Relaxed structures from a DFT study of the aqueous oxidation of the Si-Si bond of Si(OH)-Si under the dimer of a nine-atom cage cut from Si(100) and capped with H (a cluster model of silicon) by H2O2; 3 further explicit waters, multistep oxidation

They can include metastable forms and fragments. Learned potentials proposed many of the starting structures.

The reactants' complex (22 H, 6 O and 9 Si atoms, singlet), relaxed in B3LYP-D4 in a continuum of water:
37
pbc="F F F"
O -0.975 -0.475 2.113
Si -0.759 -0.89 0.508
Si 0.152 -3.034 0.139
Si 1.004 -2.781 -2.037
Si 2.265 -0.825 -1.723
Si 0.667 0.576 -0.716
Si -0.656 1.358 -2.496
Si -2.049 -0.501 -2.852
Si -0.748 -2.335 -3.544
Si -2.802 -0.884 -0.659
O -1.848 2.456 1.188
O -2.291 1.86 2.426
O 0.352 3.769 1.995
O 1.247 -0.316 3.53
O 2.423 2.019 2.651
H 1.724 0.493 3.223
H -0.853 -4.125 0.269
H 1.276 -3.321 1.076
H 1.799 -3.951 -2.507
H 2.817 -0.259 -2.985
H 3.404 -1.107 -0.805
H 1.272 1.657 0.103
H -1.474 2.539 -2.107
H 0.153 1.724 -3.69
H -3.152 -0.258 -3.824
H -0.175 -2.058 -4.892
H -1.618 -3.539 -3.666
H -3.537 -2.169 -0.508
H -3.695 0.223 -0.219
H 0.167 4.3 2.784
H -1.847 0.971 2.394
H 1.086 3.166 2.257
H -1.024 2.942 1.471
H -0.142 -0.432 2.672
H 1.843 -1.054 3.328
H 2.922 1.868 1.831
H 3.07 2.391 3.272

The products' complex (22 H, 6 O and 9 Si atoms, singlet), relaxed in B3LYP-D4 in a continuum of water:
37
pbc="F F F"
O 0.24 -1.303 1.801
Si 0.034 -0.697 0.287
Si 1.079 -1.961 -1.42
Si -0.489 -1.817 -3.166
Si -2.512 -2.118 -2.004
Si -2.274 -0.603 -0.22
Si -2.663 1.538 -1.108
Si -0.795 2.008 -2.454
Si -0.491 0.345 -4.088
Si 0.998 1.999 -0.931
O 0.67 0.848 0.237
O 0.786 1.988 2.904
O 3.199 0.865 3.522
O -0.932 0.047 3.919
O 2.688 -1.658 2.675
H 1.181 -1.477 2.123
H 1.221 -3.38 -0.993
H 2.42 -1.432 -1.79
H -0.269 -2.824 -4.242
H -2.62 -3.517 -1.507
H -3.708 -1.823 -2.838
H -3.149 -0.905 0.946
H -2.751 2.553 -0.022
H -3.93 1.576 -1.887
H -0.888 3.342 -3.11
H -1.589 0.441 -5.091
H 0.795 0.596 -4.796
H 1.127 3.293 -0.219
H 2.298 1.671 -1.572
H 0.749 1.685 1.976
H 0.125 1.412 3.355
H 2.329 1.316 3.365
H 3.356 0.938 4.476
H -0.612 -0.53 3.188
H -1.872 0.19 3.731
H 3.306 -1.854 1.954
H 2.942 -0.752 3

An intermediate (22 H, 6 O and 9 Si atoms, singlet), relaxed in B3LYP-D4 in a continuum of water:
37
pbc="F F F"
O 0.376 2.453 0.222
Si 0.169 0.74 0.351
Si 2.61 0.332 0.471
Si 2.929 -1.539 1.854
Si 1.522 -0.906 3.62
Si -0.402 -0.235 2.451
Si -1.458 -2.24 1.824
Si -0.136 -2.921 0.008
Si 2.017 -3.424 0.798
Si -0.1 -0.96 -1.3
O -1.656 1.126 -0.034
O -2.231 2.205 0.776
O -0.19 3.675 -2.158
O -2.253 2.155 -2.249
O -2.226 0.652 -4.369
H 1.215 2.792 0.569
H 3.347 1.46 1.134
H 3.313 0.137 -0.837
H 4.332 -1.816 2.284
H 2.137 0.23 4.368
H 1.242 -1.987 4.607
H -1.305 0.605 3.29
H -2.854 -1.989 1.363
H -1.522 -3.256 2.913
H -0.696 -4.09 -0.732
H 2.883 -3.831 -0.346
H 1.956 -4.585 1.733
H -1.359 -0.944 -2.101
H 1.026 -0.986 -2.276
H -1.478 2.821 -2.329
H -1.497 2.854 0.764
H 0.09 3.32 -1.276
H -0.383 4.615 -2.012
H -2.24 1.54 -3.056
H -2.029 1.621 -1.374
H -3.082 0.652 -4.826
H -2.07 -0.276 -4.129
